Relaxed surfaces of SnI2 (R-3m)

Miller indices refer to the conventional cell with roughly a = 4.5 Å, c = 41.7 Å. A slab's termination, or an adsorbate's site, needn't be the most stable one. Unless it was free, the lattice is the bulk crystal's, which may come from another functional.

A (0001) slab (4 I and 2 Sn atoms), relaxed in r2SCAN+rVV10 with the first 2 atoms held:
6
Lattice="4.4858 0 0 -2.2429 3.8849 0 0 0 25.079" pbc="T T F"
I 0 2.59 10.904
I 0 0 14.175
I 0 0 7.196
Sn 2.243 1.295 9.049
Sn 0 2.59 16.031
I 2.243 1.295 17.883

A (10-14) slab (20 I and 10 Sn atoms), relaxed in r2SCAN+rVV10:
30
Lattice="4.4858 0 0 0 14.9933 0 0 0 32.5935" pbc="T T F"
I 0 14.96 7.258
I 0 4.022 8.516
Sn 2.243 13.733 8.924
Sn 2.243 6.034 8.995
I 0 8.4 9.68
I 2.243 1.146 10.666
I 0 12.391 10.978
I 2.243 5.293 11.87
Sn 0 7.556 12.601
Sn 0 14.898 12.664
I 2.243 9.673 13.21
I 0 2.663 14.461
I 2.243 13.676 14.512
I 0 6.656 15.747
Sn 2.243 1.342 16.297
Sn 2.243 8.839 16.297
I 0 11.022 16.847
I 0 0.022 18.133
I 2.243 4.001 18.081
I 2.243 8.005 19.383
Sn 0 2.779 19.93
Sn 0 10.122 19.993
I 2.243 12.385 20.723
I 0 5.287 21.616
I 2.243 1.538 21.928
I 0 9.278 22.914
Sn 2.243 11.644 23.599
Sn 2.243 3.945 23.669
I 0 13.656 24.077
I 0 2.717 25.336

A (01-12) slab (16 I and 8 Sn atoms), relaxed in r2SCAN+rVV10:
24
Lattice="4.4858 0 0 0 14.3065 0 0 0 28.9705" pbc="T T F"
I 0 4.118 7.31
I 2.243 0.63 7.883
Sn 2.243 5.648 8.7
Sn 0 13.047 8.7
I 2.243 10.812 9.764
I 0 7.346 10.471
I 2.243 3.625 10.866
I 0 14.232 11.418
Sn 2.243 12.081 12.497
Sn 0 5.238 12.601
I 0 10.145 13.484
I 2.243 6.723 14.228
I 0 2.66 14.742
I 2.243 13.545 15.486
Sn 2.243 4.145 16.369
Sn 0 11.609 16.473
I 2.243 9.458 17.553
I 0 5.759 18.104
I 2.243 2.038 18.5
I 0 12.878 19.207
Sn 0 3.736 20.271
Sn 2.243 10.643 20.271
I 0 8.754 21.088
I 2.243 5.266 21.66

A (0001) slab (8 I and 4 Sn atoms), relaxed in r2SCAN+rVV10 with the first 6 atoms held:
12
Lattice="4.4858 0 0 -2.2429 3.8849 0 0 0 39.1491" pbc="T T F"
I 0 0 14.175
Sn 0 2.59 16.057
I 2.243 1.295 17.939
I 0 2.59 21.21
Sn 0 0 23.092
I 2.243 1.295 24.974
I 0 0 7.196
Sn 2.243 1.295 9.049
I 0 2.59 10.904
I 0 2.59 28.245
Sn 2.243 1.295 30.101
I 0 0 31.953
